Relaxed point defects in AgInTe2 (I-42d)

Each is one defect in a periodic cell, named by the atoms that it adds and removes. Nearby atoms may have rearranged, and its site needn't be the most stable one. Unless it was free, the lattice is the bulk crystal's, which may come from another functional.

One Ag vacancy (Ag15In16Te32), relaxed in r2SCAN:
63
Lattice="-13.0428 0 0 0 -13.0428 0 19.5642 19.5642 12.8239" pbc="T T T"
In -9.828 -9.813 0.037
Ag -6.521 -6.521 0
Ag 0 -6.521 0.012
In -3.215 -3.23 0.037
Te -1.542 -1.484 1.451
Te 1.542 1.484 1.451
Te -8.145 -8.155 1.6
Te -1.601 -8.178 1.608
Te -4.898 -4.888 1.6
Te 1.601 -4.865 1.608
Te -8.13 -1.631 1.605
Te -4.913 1.631 1.605
Ag -0.091 -3.165 3.112
Ag 0.091 3.165 3.112
In -3.243 -6.527 3.201
In 3.243 -6.515 3.201
Ag -6.521 -3.262 3.203
In -3.23 -0.046 3.162
In 3.23 0.046 3.162
Ag -6.522 3.262 3.203
Te 4.889 -4.873 4.813
Te -1.61 -4.847 4.788
Te -4.881 -1.657 4.81
Te 1.624 -1.652 4.778
Te -1.624 1.652 4.778
Te 4.881 1.657 4.81
Te 1.61 4.847 4.788
Te -4.889 4.873 4.813
Ag 3.236 -3.257 6.403
In 0 0 6.39
In 6.521 0 6.412
Ag -3.236 3.257 6.403
Ag 3.265 3.285 6.421
In 0 6.521 6.412
In 6.521 6.521 6.434
Ag 9.778 9.758 6.421
Te 1.648 1.633 8.011
Te 8.178 1.64 8.014
Te 4.869 4.897 8.046
Te 11.369 4.911 8.036
Te 1.674 8.132 8.036
Te 8.174 8.146 8.046
Te 4.865 11.403 8.014
Te 11.395 11.41 8.011
In 13.049 3.278 9.623
In 13.037 9.765 9.623
Ag 3.26 13.042 9.621
Ag 9.783 13.043 9.621
In 6.567 3.291 9.662
Ag 9.686 6.43 9.712
Ag 3.356 6.613 9.712
In 6.476 9.752 9.662
Te 14.699 4.92 11.216
Te 11.387 8.122 11.216
Te 8.153 11.434 11.219
Te 14.676 11.419 11.224
Te 4.89 14.651 11.219
Te 11.409 14.666 11.224
Te 8.005 4.979 11.373
Te 5.038 8.063 11.373
Ag 13.043 6.521 12.812
In 16.334 9.737 12.787
In 9.751 16.349 12.787
